Relaxed point defects in CaZn7O8 (P3m1)

Each is one defect in a periodic cell, named by the atoms that it adds and removes. Nearby atoms may have rearranged, and its site needn't be the most stable one. Unless it was free, the lattice is the bulk crystal's, which may come from another functional.

O in place of one Ca atom (Ca5O49Zn42, charge +2), loosely relaxed in r2SCAN:
96
Lattice="0 0 10.4991 9.904 5.718 0 0 11.4361 0" pbc="T T T"
Zn 5.019 8.523 0.001
Zn 3.326 11.319 0.047
Zn 1.778 8.631 0.056
Zn 8.151 14.386 0.053
O 1.608 2.83 1.944
O 8.266 8.594 1.947
O 4.964 2.874 1.97
O 6.588 5.698 1.954
O 1.674 8.602 1.998
O 4.943 8.579 1.976
O 3.295 11.407 1.993
O 9.893 11.426 1.973
O 8.249 14.345 1.983
O 3.275 5.702 2.105
O 6.609 11.457 2.115
O 9.878 5.733 2.506
Zn 3.277 3.772 2.586
Zn 6.581 3.834 2.637
Zn 1.623 6.679 2.606
Zn 4.949 6.664 2.578
Zn 8.189 6.706 2.554
Zn 0.014 9.503 2.612
Zn 6.61 9.518 2.58
Zn 9.889 9.532 2.602
Zn 1.681 12.392 2.603
Zn 4.935 12.41 2.603
Zn 8.276 12.419 2.615
Zn 3.331 9.518 2.653
O 3.286 3.69 4.547
O 5.028 6.722 4.537
O 8.007 6.815 4.518
O 6.592 9.429 4.538
O 6.59 3.812 4.633
O 1.55 6.726 4.563
O 0.006 9.304 4.587
O 3.312 9.524 4.641
O 9.9 9.542 4.608
O 4.852 12.448 4.559
O 1.845 12.497 4.581
O 8.35 12.461 4.572
Ca 9.86 5.741 4.97
Zn 4.917 2.847 5.189
Zn 1.645 2.876 5.214
Zn 6.567 5.731 5.209
Zn 1.666 8.554 5.221
Zn 4.983 8.552 5.181
Zn 8.229 8.606 5.199
Zn 3.326 11.434 5.218
Zn 9.9 11.462 5.191
Zn 8.24 14.293 5.228
Ca 3.295 5.706 5.376
Ca 6.6 11.438 5.376
O 1.61 2.835 7.232
O 4.951 2.86 7.2
O 6.599 5.708 7.196
O 9.87 5.754 7.233
O 1.662 8.605 7.233
O 4.96 8.566 7.191
O 8.262 8.59 7.188
O 3.289 11.416 7.23
O 9.901 11.441 7.203
O 8.268 14.352 7.251
O 3.286 5.7 7.664
Zn 0.026 9.598 7.714
O 6.613 11.45 7.664
Zn 1.622 12.355 7.708
Zn 6.58 3.827 7.83
Zn 8.247 6.68 7.838
Zn 3.335 9.513 7.835
Zn 9.879 9.546 7.829
Zn 3.277 3.696 7.885
Zn 1.567 6.734 7.896
Zn 5.035 6.701 7.896
Zn 6.614 9.433 7.895
Zn 4.863 12.431 7.897
Zn 8.338 12.468 7.888
O 3.179 3.474 9.83
O 6.559 3.814 9.846
O 5.136 6.701 9.847
O 8.161 6.72 9.767
O 1.482 6.874 9.85
O 6.66 9.322 9.843
O 3.398 9.487 9.841
O 9.888 9.567 9.842
O 0.329 9.914 9.806
O 1.524 12.059 9.817
O 8.473 12.647 9.84
O 4.719 12.438 9.851
Ca 3.267 5.644 10.32
O 0.345 11.275 10.288
Ca 6.646 11.461 10.327
Zn 1.509 2.782 10.492
Zn 4.904 2.836 10.494
Zn 6.691 5.72 10.48
Zn 0.006 5.766 10.496
Zn 8.306 8.496 10.473

O in place of one Ca atom (Ca5O49Zn42, charge -2), loosely relaxed in r2SCAN:
96
Lattice="0 0 10.4991 9.904 5.718 0 0 11.4361 0" pbc="T T T"
Zn 5.039 8.559 0.007
Zn 9.888 11.492 0.006
Zn 1.821 8.621 0.059
O 0.447 9.946 0.171
O 6.598 5.706 1.94
O 3.315 11.416 1.944
O 1.635 2.908 1.956
O 4.952 2.871 1.988
O 0.01 5.741 1.995
O 4.985 8.597 1.999
O 8.278 8.639 1.959
O 8.188 14.301 1.952
O 1.793 8.54 2.06
O 3.309 5.717 2.171
O 6.612 11.452 2.206
Zn 0.035 9.584 2.279
O 0.002 0.082 2.519
Zn 1.69 0.999 2.513
Zn 8.221 6.721 2.502
Zn 0.008 3.835 2.598
Zn 3.287 3.783 2.609
Zn 6.588 3.843 2.604
Zn 4.995 6.683 2.593
Zn 6.638 9.511 2.643
Zn 4.911 12.408 2.6
Zn 8.291 12.444 2.632
Zn 1.642 6.689 2.664
Zn 3.358 9.558 2.65
O 0.006 9.298 4.415
O 1.872 1.097 4.518
O 8.045 6.814 4.509
O 3.313 3.717 4.571
O 0.009 3.831 4.608
O 6.599 3.837 4.611
O 1.564 6.716 4.628
O 5.058 6.748 4.56
O 6.616 9.426 4.6
O 8.372 12.445 4.588
O 4.855 12.48 4.562
O 3.336 9.551 4.655
Ca 0.003 0.001 4.883
Zn 1.666 2.875 5.223
Zn 4.947 2.877 5.205
Zn 0.004 5.727 5.23
Zn 6.618 5.756 5.229
Zn 1.632 8.605 5.158
Zn 4.986 8.574 5.225
Zn 8.27 8.576 5.235
Zn 3.307 11.476 5.23
Zn 8.285 14.319 5.158
Ca 6.598 11.459 5.342
Ca 3.333 5.724 5.382
O 0.01 0.027 7.145
O 1.62 2.903 7.201
O 4.929 2.871 7.203
O 6.616 5.71 7.214
O 1.655 8.626 7.193
O 4.963 8.573 7.22
O 8.29 8.59 7.216
O 3.293 11.427 7.207
O 9.887 11.459 7.229
O 8.211 14.312 7.162
O 3.288 5.748 7.639
O 6.587 11.443 7.596
Zn 9.896 15.319 7.733
Zn 6.58 3.822 7.837
Zn 3.323 9.544 7.838
Zn 1.588 0.949 7.859
Zn 3.266 3.732 7.913
Zn 8.343 6.632 7.915
Zn 5.059 6.705 7.928
Zn 1.562 6.765 7.891
Zn 6.64 9.441 7.902
Zn 9.9 9.555 7.871
Zn 4.849 12.429 7.908
Zn 8.296 12.468 7.9
O 9.368 15.358 9.589
O 1.702 1.031 9.746
O 6.437 3.807 9.828
O 8.213 6.724 9.804
O 1.464 6.87 9.84
O 6.675 9.344 9.84
O 3.429 9.522 9.832
O 3.218 3.649 9.851
O 0 3.895 9.865
O 5.137 6.731 9.87
O 4.744 12.447 9.85
O 8.358 12.499 9.851
Ca 3.275 5.736 10.397
Zn 6.753 5.701 10.432
Zn 3.119 11.43 10.436
Ca 6.558 11.413 10.436
Zn 1.554 2.766 10.46
Zn 4.846 2.832 10.498
Zn 8.346 8.486 10.462
Zn 8.052 14.311 10.497

O in place of one Ca atom (Ca5O49Zn42, charge -4), loosely relaxed in r2SCAN:
96
Lattice="0 0 10.4991 9.904 5.718 0 0 11.4361 0" pbc="T T T"
Zn 1.537 8.821 0.045
Zn 3.038 11.409 0.027
Ca 6.452 11.446 0.061
O 1.63 10.504 1.206
O 1.62 2.801 1.935
O 6.505 5.745 1.944
O 8.182 8.651 1.933
O 8.287 14.347 1.921
O 5.06 2.929 1.971
O 1.697 8.201 2.034
O 4.902 8.607 1.954
O 9.894 11.309 1.97
O 3.68 11.574 2.002
O 3.324 5.581 2.231
Zn 0.154 9.627 2.341
O 6.734 11.477 2.304
Zn 1.648 12.204 2.335
Zn 3.135 9.63 2.398
Zn 3.302 3.635 2.581
Zn 6.69 3.885 2.576
O 9.67 5.849 2.615
Zn 4.899 6.721 2.592
Zn 8.054 6.79 2.581
Zn 9.882 9.422 2.579
Zn 6.534 9.529 2.612
Zn 8.417 12.483 2.584
Zn 1.617 6.458 2.708
Zn 5.108 12.535 2.721
O 0.038 9.32 4.424
O 1.852 12.472 4.415
O 3.292 9.537 4.5
O 3.323 3.642 4.551
O 6.62 3.84 4.598
O 5.005 6.737 4.56
O 7.964 6.841 4.604
O 6.566 9.415 4.574
O 9.887 9.507 4.603
O 8.436 12.473 4.554
O 1.556 6.626 4.668
O 4.922 12.509 4.674
Ca 9.859 5.747 4.881
Zn 1.661 8.545 5.085
Zn 3.324 11.442 5.087
Zn 1.661 2.8 5.152
Zn 6.554 5.74 5.242
Zn 4.901 8.591 5.154
Zn 8.318 14.329 5.155
Zn 4.977 2.905 5.258
Zn 8.218 8.606 5.261
Ca 6.678 11.45 5.292
Zn 9.889 11.402 5.264
Ca 3.322 5.644 5.37
O 1.61 2.929 7.139
O 9.861 5.739 7.149
O 1.656 8.597 7.093
O 3.275 11.417 7.09
O 8.17 14.3 7.139
O 4.904 2.909 7.243
O 6.565 5.706 7.223
O 4.945 8.582 7.158
O 8.248 8.615 7.238
O 9.843 11.456 7.25
O 6.558 11.458 7.533
O 3.266 5.741 7.609
Zn 1.591 0.934 7.767
Zn 3.27 9.545 7.787
Zn 9.892 15.304 7.768
Zn 6.58 3.82 7.866
Zn 8.292 6.646 7.9
Zn 4.999 6.729 7.906
Zn 1.545 6.795 7.901
Zn 6.578 9.484 7.902
Zn 9.892 9.548 7.87
Zn 4.8 12.411 7.878
Zn 8.251 12.478 7.942
Zn 3.227 3.741 7.967
O 1.766 1.113 9.619
O 9.825 15.065 9.621
O 3.365 9.488 9.733
O 5.105 6.742 9.846
O 8.171 6.72 9.792
O 1.434 6.853 9.824
O 6.619 9.39 9.844
O 4.706 12.48 9.803
O 3.248 3.729 9.906
O 6.535 3.809 9.851
O 9.879 9.596 9.855
O 8.269 12.465 9.889
Zn 1.566 2.783 10.439
Zn 8.295 8.499 10.436
Zn 8.272 14.399 10.422
Zn 4.888 2.848 10.483
Zn 6.698 5.723 10.452
Ca 3.227 5.829 10.486
Zn 4.941 8.59 10.458
Zn 9.865 11.505 10.483

O in place of one Ca atom (Ca5O49Zn42, charge +1, atomic moments summing to 0.9 μB), loosely relaxed in r2SCAN:
96
Lattice="0 0 10.4991 9.904 5.718 0 0 11.4361 0" pbc="T T T"
Zn 4.907 2.834 0.006
Zn 0.006 5.768 0.007
Zn 5.016 8.524 0.01
Zn 3.314 11.324 0.044
Zn 1.77 8.639 0.052
Zn 8.152 14.377 0.054
O 1.611 2.833 1.942
O 8.266 8.589 1.949
O 4.965 2.874 1.975
O 6.594 5.694 1.954
O 1.677 8.594 1.993
O 4.943 8.574 1.98
O 3.3 11.405 1.988
O 9.894 11.42 1.977
O 8.247 14.335 1.979
O 3.277 5.7 2.099
O 6.61 11.454 2.107
O 9.888 5.725 2.497
Zn 3.277 3.773 2.589
Zn 6.586 3.834 2.643
Zn 1.625 6.677 2.609
Zn 4.956 6.66 2.582
Zn 8.2 6.697 2.572
Zn 0.017 9.502 2.606
Zn 6.61 9.513 2.584
Zn 9.887 9.524 2.611
Zn 1.683 12.389 2.602
Zn 4.936 12.405 2.604
Zn 8.275 12.414 2.62
Zn 3.329 9.516 2.652
O 5.022 6.719 4.543
O 8.014 6.81 4.54
O 6.591 9.437 4.543
O 3.288 3.697 4.551
O 6.592 3.812 4.638
O 1.553 6.723 4.567
O 0.005 9.304 4.588
O 3.312 9.526 4.642
O 9.9 9.543 4.615
O 1.847 12.499 4.584
O 4.859 12.45 4.562
O 8.345 12.456 4.577
Ca 9.863 5.741 4.948
Zn 1.646 2.877 5.212
Zn 4.92 2.852 5.185
Zn 6.568 5.734 5.211
Zn 1.667 8.557 5.217
Zn 4.983 8.553 5.176
Zn 8.227 8.604 5.202
Zn 3.328 11.437 5.214
Zn 9.9 11.462 5.19
Zn 8.241 14.292 5.225
Ca 3.293 5.709 5.371
Ca 6.598 11.438 5.371
O 1.61 2.839 7.236
O 4.949 2.86 7.202
O 6.593 5.706 7.21
O 9.868 5.756 7.224
O 1.663 8.604 7.234
O 4.957 8.568 7.19
O 8.26 8.594 7.202
O 3.292 11.416 7.232
O 9.9 11.445 7.206
O 8.266 14.35 7.254
O 3.282 5.7 7.662
Zn 0.026 9.6 7.7
O 6.611 11.453 7.662
Zn 1.622 12.356 7.693
Zn 6.579 3.824 7.826
Zn 8.244 6.681 7.813
Zn 3.334 9.515 7.834
Zn 9.881 9.55 7.826
Zn 3.277 3.698 7.884
Zn 1.566 6.737 7.896
Zn 5.029 6.706 7.892
Zn 6.608 9.435 7.891
Zn 4.86 12.432 7.897
Zn 8.337 12.468 7.886
O 3.188 3.485 9.831
O 6.563 3.806 9.843
O 5.148 6.703 9.844
O 8.165 6.719 9.763
O 6.665 9.309 9.84
O 3.394 9.49 9.839
O 9.893 9.569 9.84
O 0.31 9.918 9.792
O 1.513 12.068 9.801
O 8.466 12.635 9.839
O 1.479 6.875 9.85
O 4.717 12.44 9.851
Ca 3.271 5.657 10.324
O 0.33 11.283 10.281
Ca 6.638 11.45 10.33
Zn 1.518 2.799 10.495
Zn 6.684 5.704 10.49
Zn 8.315 8.51 10.486

O in place of one Ca atom (Ca5O49Zn42, charge -1, atomic moments summing to 0.9 μB), loosely relaxed in r2SCAN:
96
Lattice="0 0 10.4991 9.904 5.718 0 0 11.4361 0" pbc="T T T"
Zn 9.885 11.494 -0.001
Zn 1.933 8.59 0.068
O 0.466 9.956 0.066
Zn 8.007 14.329 0.053
O 6.594 5.708 1.946
O 1.628 2.905 1.955
O 4.962 2.877 1.982
O 0.001 5.746 1.985
O 1.742 8.566 2.021
O 4.964 8.595 1.984
O 8.281 8.625 1.95
O 3.313 11.425 1.96
O 8.219 14.319 1.984
O 3.296 5.728 2.138
O 6.614 11.45 2.17
O 0.002 0.043 2.494
Zn 1.678 0.998 2.522
Zn 8.227 6.713 2.507
Zn 0.028 9.548 2.457
Zn 0.002 3.84 2.6
Zn 3.284 3.786 2.591
Zn 6.582 3.852 2.631
Zn 1.629 6.686 2.648
Zn 4.985 6.683 2.587
Zn 6.632 9.502 2.612
Zn 3.351 9.566 2.643
Zn 4.922 12.409 2.591
Zn 8.279 12.428 2.639
O 1.865 1.103 4.521
O 8.045 6.824 4.512
O 0.017 9.316 4.498
O 3.303 3.72 4.554
O 6.596 3.838 4.624
O 0.01 3.851 4.613
O 1.565 6.737 4.608
O 5.052 6.747 4.554
O 6.612 9.43 4.574
O 3.332 9.556 4.638
O 4.857 12.471 4.555
O 8.366 12.459 4.591
Ca 0.002 0.039 4.913
Zn 1.662 2.883 5.225
Zn 4.93 2.871 5.18
Zn 0.009 5.751 5.229
Zn 6.612 5.764 5.224
Zn 1.667 8.603 5.181
Zn 4.99 8.575 5.208
Zn 8.266 8.599 5.225
Zn 3.305 11.483 5.227
Zn 8.264 14.323 5.166
Ca 3.325 5.727 5.372
Ca 6.597 11.454 5.352
O 1.613 2.872 7.213
O 4.935 2.861 7.188
O 6.605 5.716 7.211
O 9.901 5.744 7.178
O 1.659 8.62 7.218
O 4.958 8.575 7.209
O 8.285 8.592 7.211
O 3.281 11.444 7.216
O 9.895 11.463 7.235
O 8.221 14.322 7.186
O 3.283 5.723 7.64
O 6.599 11.441 7.617
Zn 9.894 15.305 7.636
Zn 6.568 3.826 7.825
Zn 3.331 9.559 7.825
Zn 1.583 0.943 7.912
Zn 3.27 3.703 7.899
Zn 5.045 6.707 7.912
Zn 8.304 6.659 7.903
Zn 1.573 6.75 7.893
Zn 6.633 9.431 7.898
Zn 9.899 9.554 7.866
Zn 4.852 12.428 7.908
Zn 8.302 12.466 7.893
O 9.432 15.402 9.619
O 1.643 0.952 9.823
O 3.202 3.588 9.838
O 6.455 3.822 9.823
O 8.243 6.676 9.807
O 1.467 6.889 9.848
O 6.692 9.322 9.836
O 3.444 9.543 9.823
O 8.391 12.576 9.848
O -0.001 3.9 9.859
O 5.113 6.725 9.858
O 4.762 12.445 9.855
Ca 3.267 5.691 10.368
Zn 6.723 5.737 10.446
Ca 6.598 11.412 10.402
Zn 1.531 2.742 10.469
Zn 4.857 2.834 10.494
Zn 5.05 8.549 10.496
Zn 8.36 8.458 10.456
Zn 3.165 11.448 10.465

O in place of one Ca atom (Ca5O49Zn42, charge -3, atomic moments summing to 0.9 μB), loosely relaxed in r2SCAN:
96
Lattice="0 0 10.4991 9.904 5.718 0 0 11.4361 0" pbc="T T T"
Zn 1.573 8.797 0.027
O 1.706 10.603 1.199
O 1.605 2.819 1.921
O 6.508 5.724 1.932
O 8.196 8.621 1.939
O 8.255 14.331 1.946
O 5.013 2.909 1.974
O 1.641 8.301 2.033
O 4.889 8.593 1.967
O 9.879 11.341 1.969
O 3.595 11.517 2.014
O 3.297 5.624 2.2
O 6.683 11.463 2.214
Zn 0.111 9.568 2.42
Zn 1.609 12.284 2.39
Zn 3.163 9.58 2.464
Zn 3.276 3.681 2.577
Zn 6.652 3.87 2.583
O 9.685 5.766 2.584
Zn 4.915 6.699 2.595
Zn 8.072 6.748 2.564
Zn 6.545 9.521 2.59
Zn 9.87 9.454 2.578
Zn 8.358 12.461 2.589
Zn 1.6 6.517 2.672
Zn 5.086 12.509 2.674
O 1.826 12.474 4.424
O 3.31 3.646 4.544
O 0.018 9.299 4.465
O 3.275 9.525 4.524
O 6.608 3.828 4.602
O 1.542 6.65 4.634
O 5.006 6.73 4.561
O 7.973 6.826 4.573
O 6.561 9.421 4.554
O 9.878 9.51 4.594
O 8.381 12.447 4.56
O 4.893 12.487 4.619
Ca 9.846 5.726 4.908
Zn 1.642 8.544 5.148
Zn 3.298 11.441 5.101
Zn 1.646 2.811 5.153
Zn 4.96 2.884 5.235
Zn 6.558 5.733 5.238
Zn 4.909 8.581 5.158
Zn 8.209 8.596 5.238
Zn 9.883 11.407 5.234
Zn 8.291 14.305 5.178
Ca 6.63 11.435 5.343
Ca 3.302 5.655 5.361
O 1.613 2.924 7.135
O 1.65 8.613 7.146
O 3.288 11.422 7.101
O 4.92 2.892 7.226
O 6.577 5.71 7.219
O 9.87 5.738 7.167
O 4.937 8.59 7.163
O 8.248 8.609 7.218
O 9.864 11.455 7.224
O 8.207 14.321 7.169
O 3.271 5.746 7.607
O 6.569 11.455 7.589
Zn 1.592 0.942 7.77
Zn 9.889 9.547 7.847
Zn 3.278 9.555 7.815
Zn 9.898 15.327 7.848
Zn 3.239 3.74 7.93
Zn 6.586 3.823 7.854
Zn 5.011 6.729 7.902
Zn 8.294 6.651 7.905
Zn 1.549 6.787 7.902
Zn 6.584 9.458 7.903
Zn 4.804 12.421 7.895
Zn 8.285 12.48 7.914
O 1.778 1.108 9.624
O 9.856 15.158 9.727
O 6.549 3.802 9.846
O 5.123 6.748 9.84
O 8.2 6.708 9.801
O 1.459 6.864 9.835
O 6.637 9.363 9.843
O 3.372 9.502 9.774
O 9.885 9.602 9.838
O 4.729 12.473 9.83
O 3.259 3.707 9.874
O 8.335 12.509 9.86
Zn 1.567 2.792 10.415
Zn 6.71 5.722 10.437
Ca 3.255 5.805 10.441
Zn 8.316 8.49 10.439
Zn 8.284 14.412 10.448
Zn 4.902 2.859 10.479
Zn 4.965 8.584 10.472
Zn 3.107 11.448 10.474
Ca 6.534 11.446 10.454
Zn 9.884 11.5 10.479

O in place of one Zn atom (Ca6O49Zn41, charge +2), loosely relaxed in r2SCAN:
96
Lattice="0 0 10.4991 9.904 5.718 0 0 11.4361 0" pbc="T T T"
Ca 9.901 17.142 0.032
Ca 3.315 5.758 0.087
O 1.654 2.84 1.808
O 3.323 11.417 1.928
O 0 5.705 1.955
O 6.568 5.708 1.963
O 1.636 8.601 1.965
O 4.912 8.556 1.971
O 8.258 8.577 1.953
O 4.953 14.283 1.977
O 8.237 14.327 1.976
Zn 0.022 3.791 2.184
O 0.011 0.03 2.308
O 6.615 11.422 2.256
O 3.274 5.678 2.369
Zn 3.273 3.706 2.497
Zn 1.736 12.429 2.496
Zn 6.581 3.815 2.576
Zn 1.576 6.732 2.608
Zn 8.174 6.686 2.586
Zn 3.286 9.536 2.57
Zn 6.574 9.467 2.582
Zn 4.917 12.392 2.619
Zn 8.286 12.433 2.586
Zn 4.993 6.695 2.662
Zn 9.889 15.207 2.652
O 1.93 12.475 4.423
O 3.239 3.491 4.474
O 8.062 6.683 4.545
O 6.543 9.354 4.543
O 8.371 12.529 4.547
O 6.512 3.8 4.582
O 5.04 6.74 4.618
O 1.534 6.841 4.562
O 3.282 9.585 4.577
O 4.862 12.441 4.571
O 9.874 15.147 4.611
O 0.738 3.482 4.656
O 1.74 2.87 5.122
Ca 0.054 0.099 5.159
Ca 3.242 5.642 5.15
Zn 6.537 5.659 5.238
Zn 4.863 8.573 5.229
Zn 1.656 8.678 5.235
Zn 3.356 11.44 5.239
Zn 4.952 14.232 5.245
Zn 8.196 14.378 5.223
Ca 6.636 11.413 5.254
Zn 0.002 6.195 5.432
Zn 7.845 8.325 5.423
O 4.959 2.892 7.201
O 6.6 5.721 7.215
O 1.654 8.589 7.211
O 4.925 8.608 7.206
O 3.298 11.425 7.2
O 8.214 14.324 7.202
O 8.239 8.602 7.258
O 9.882 11.456 7.271
O 1.639 2.89 7.435
O 3.295 5.722 7.396
O 9.903 5.739 7.41
O 6.589 11.46 7.515
Zn 4.972 6.706 7.835
Zn 9.892 9.55 7.846
Zn 1.691 12.405 7.844
Zn 9.891 15.221 7.829
Zn 3.328 3.799 7.891
Zn 6.59 3.842 7.882
Zn 1.668 6.717 7.899
Zn 8.219 6.653 7.899
Zn 3.278 9.537 7.87
Zn 6.539 9.52 7.91
Zn 4.884 12.447 7.876
Zn 8.241 12.48 7.913
O 3.346 3.721 9.843
O 5.072 6.75 9.789
O 8.122 6.734 9.835
O 1.544 6.759 9.835
O 6.572 9.382 9.845
O 1.78 12.42 9.799
O 4.801 12.5 9.817
O 8.377 12.497 9.85
O 9.898 15.107 9.783
O 6.608 3.826 9.872
O 3.294 9.519 9.86
O 9.875 9.551 9.872
Zn 1.679 2.851 10.273
Zn 0.003 5.756 10.413
Zn 8.219 8.57 10.414
Zn 3.318 11.418 10.428
Zn 4.974 2.876 10.476
Zn 6.576 5.733 10.464
Zn 1.626 8.602 10.466
Zn 4.928 8.56 10.474
Ca 6.583 11.454 10.49
Zn 8.264 14.331 10.479

O in place of one Zn atom (Ca6O49Zn41, charge -2), loosely relaxed in r2SCAN:
96
Lattice="0 0 10.4991 9.904 5.718 0 0 11.4361 0" pbc="T T T"
Zn 6.6 5.699 0.002
Ca 9.891 5.726 0.099
Ca 6.405 11.545 0.245
O 4.951 3.163 1.772
O 3.094 11.287 1.757
O 8.341 8.475 1.925
O 8.307 14.386 1.913
O 1.611 2.882 1.969
O 0.089 5.715 1.953
O 6.633 5.723 1.986
O 4.91 8.522 1.951
O 1.655 8.557 1.979
O 3.289 5.73 2.22
O 7.233 10.95 2.302
O 0.024 11.438 2.354
O 6.304 12.169 2.455
Zn 3.326 3.731 2.571
Zn 4.979 6.619 2.62
Zn 1.655 6.698 2.646
Zn 0.052 9.494 2.648
Zn 3.306 9.569 2.564
Zn 9.88 9.553 2.59
Zn 1.809 12.427 2.58
Zn 8.51 12.569 2.638
Zn 6.579 15.182 2.557
Zn 8.231 6.641 2.657
Zn 6.622 9.1 2.658
O 1.805 1.054 4.533
O 3.287 3.682 4.528
O 6.606 3.825 4.585
O 1.523 6.714 4.604
O 5.044 6.732 4.581
O 8.092 6.774 4.607
O 6.56 9.285 4.589
O 3.279 9.506 4.588
O 9.864 9.534 4.609
O 8.449 12.523 4.58
O 9.9 15.082 4.602
Ca 6.522 11.479 4.732
Ca 0.01 0.023 5.161
Zn 1.648 2.872 5.175
Zn 4.938 2.918 5.219
Zn 6.58 5.721 5.224
Zn 1.641 8.55 5.231
Zn 3.239 11.389 5.244
Ca 3.291 5.69 5.32
Zn 4.91 8.565 5.268
Zn 8.226 8.601 5.298
Zn 9.877 11.429 5.265
Zn 8.23 14.312 5.271
O 4.764 12.487 5.357
O 1.589 2.889 7.169
O 4.936 3.048 7.236
O 6.579 5.745 7.21
O 1.625 8.565 7.213
O 4.917 8.581 7.246
O 6.645 11.41 7.199
O 9.875 11.428 7.247
O 8.22 14.313 7.246
O 8.236 8.592 7.27
O 3.136 11.34 7.254
O 9.842 5.724 7.423
Zn 4.912 12.41 7.516
O 3.26 5.749 7.573
Zn 1.629 0.992 7.839
Zn 6.569 9.59 7.848
Zn 8.186 12.384 7.846
Zn 3.248 3.75 7.887
Zn 6.589 3.851 7.854
Zn 1.549 6.711 7.902
Zn 4.984 6.706 7.898
Zn 8.185 6.702 7.891
Zn 3.264 9.505 7.868
Zn 9.874 9.541 7.865
Zn 9.887 15.222 7.852
O 4.792 12.472 9.559
O 1.693 1.059 9.78
O 3.218 3.649 9.814
O 6.609 3.832 9.834
O 1.455 6.765 9.849
O 5.097 6.756 9.847
O 8.113 6.758 9.842
O 3.28 9.493 9.848
O 6.56 9.505 9.831
O 8.246 12.43 9.831
O 9.895 15.126 9.807
O 9.858 9.557 9.862
Zn 3.293 11.489 10.343
Zn 4.945 8.604 10.448
Zn 8.186 8.622 10.436
Zn 4.907 14.243 10.384
Zn 8.235 14.292 10.413
Zn 1.589 2.863 10.486
Ca 3.276 5.711 10.465
Zn 1.629 8.598 10.493
Zn 9.817 11.462 10.472

O in place of one Zn atom (Ca6O49Zn41, charge -4), loosely relaxed in r2SCAN:
96
Lattice="0 0 10.4991 9.904 5.718 0 0 11.4361 0" pbc="T T T"
Zn 6.514 5.597 0.048
Ca 9.826 17.077 0.129
Ca 3.339 5.5 0.362
O 4.831 3.995 1.276
O 0.172 5.65 1.914
O 7.009 11.175 1.902
O 3.233 11.283 1.91
O 8.256 14.312 1.927
O 1.772 2.798 1.971
O 6.729 5.754 2.03
O 8.462 8.488 1.95
O 1.624 8.599 1.963
O 4.998 8.561 1.966
O 0.04 11.404 2.378
Zn 8.435 12.381 2.43
Zn 6.754 9.344 2.484
Zn 0.149 3.783 2.597
O 3.309 5.98 2.552
Zn 3.328 9.488 2.583
Zn 1.812 12.328 2.646
Zn 6.446 15.149 2.574
Zn 3.66 3.213 2.655
Zn 5.111 6.691 2.677
Zn 8.277 6.683 2.72
Zn 1.577 6.783 2.713
Zn 9.879 15.165 2.668
O 5.29 13.668 3.194
Ca 6.085 11.731 3.932
O 8.235 12.407 4.433
O 6.577 9.536 4.468
O 3.273 3.581 4.59
O 5.171 6.853 4.642
O 0 9.33 4.616
O 3.269 9.492 4.613
O 9.897 9.537 4.593
O 1.799 12.413 4.602
O 6.726 3.971 4.696
O 1.379 6.739 4.661
O 8.164 6.878 4.655
Ca 3.31 5.716 4.928
Zn 1.63 2.832 5.208
Zn 5.008 8.692 5.24
Zn 8.165 8.741 5.225
Zn 9.726 11.44 5.221
Zn 5.021 14.204 5.154
Zn 8.198 14.212 5.156
Ca 9.878 17.132 5.24
Zn 6.648 5.802 5.287
Zn 1.646 8.541 5.296
Zn 3.235 11.362 5.382
O 4.876 12.261 5.641
O 1.546 2.796 7.187
O 4.962 3.019 7.21
O 3.271 5.745 7.224
O 4.916 8.565 7.235
O 8.228 8.585 7.219
O 9.89 11.389 7.213
O 8.267 14.256 7.169
O 6.578 5.759 7.266
O 1.628 8.524 7.272
O 3.059 11.288 7.373
O 9.808 5.686 7.499
Zn 4.901 12.392 7.608
Zn 3.239 3.813 7.684
Zn 9.873 9.511 7.841
O 6.635 11.399 7.828
Zn 8.279 12.387 7.836
Zn 6.635 15.266 7.758
Zn 1.638 6.613 7.864
Zn 4.902 6.64 7.873
Zn 8.159 6.712 7.919
Zn 3.271 9.453 7.92
Zn 6.565 9.481 7.863
Zn 9.88 15.167 7.88
Zn 1.59 0.957 7.958
O 3.1 3.701 9.596
O 4.686 12.532 9.66
O 6.715 15.213 9.736
O 1.662 6.646 9.83
O 4.979 6.622 9.84
O 0.059 9.341 9.828
O 6.577 9.273 9.849
O 9.873 9.477 9.843
O 8.479 12.441 9.829
O 1.665 0.969 9.906
O 8.068 6.68 9.869
O 3.32 9.474 9.905
Zn 4.864 2.921 10.192
Ca 6.524 11.458 10.255
Zn 0.074 5.67 10.417
Zn 8.276 14.26 10.439
Zn 1.646 2.821 10.472
Zn 1.685 8.485 10.475
Zn 4.937 8.465 10.478
Zn 8.239 8.53 10.477
Zn 3.301 11.444 10.482
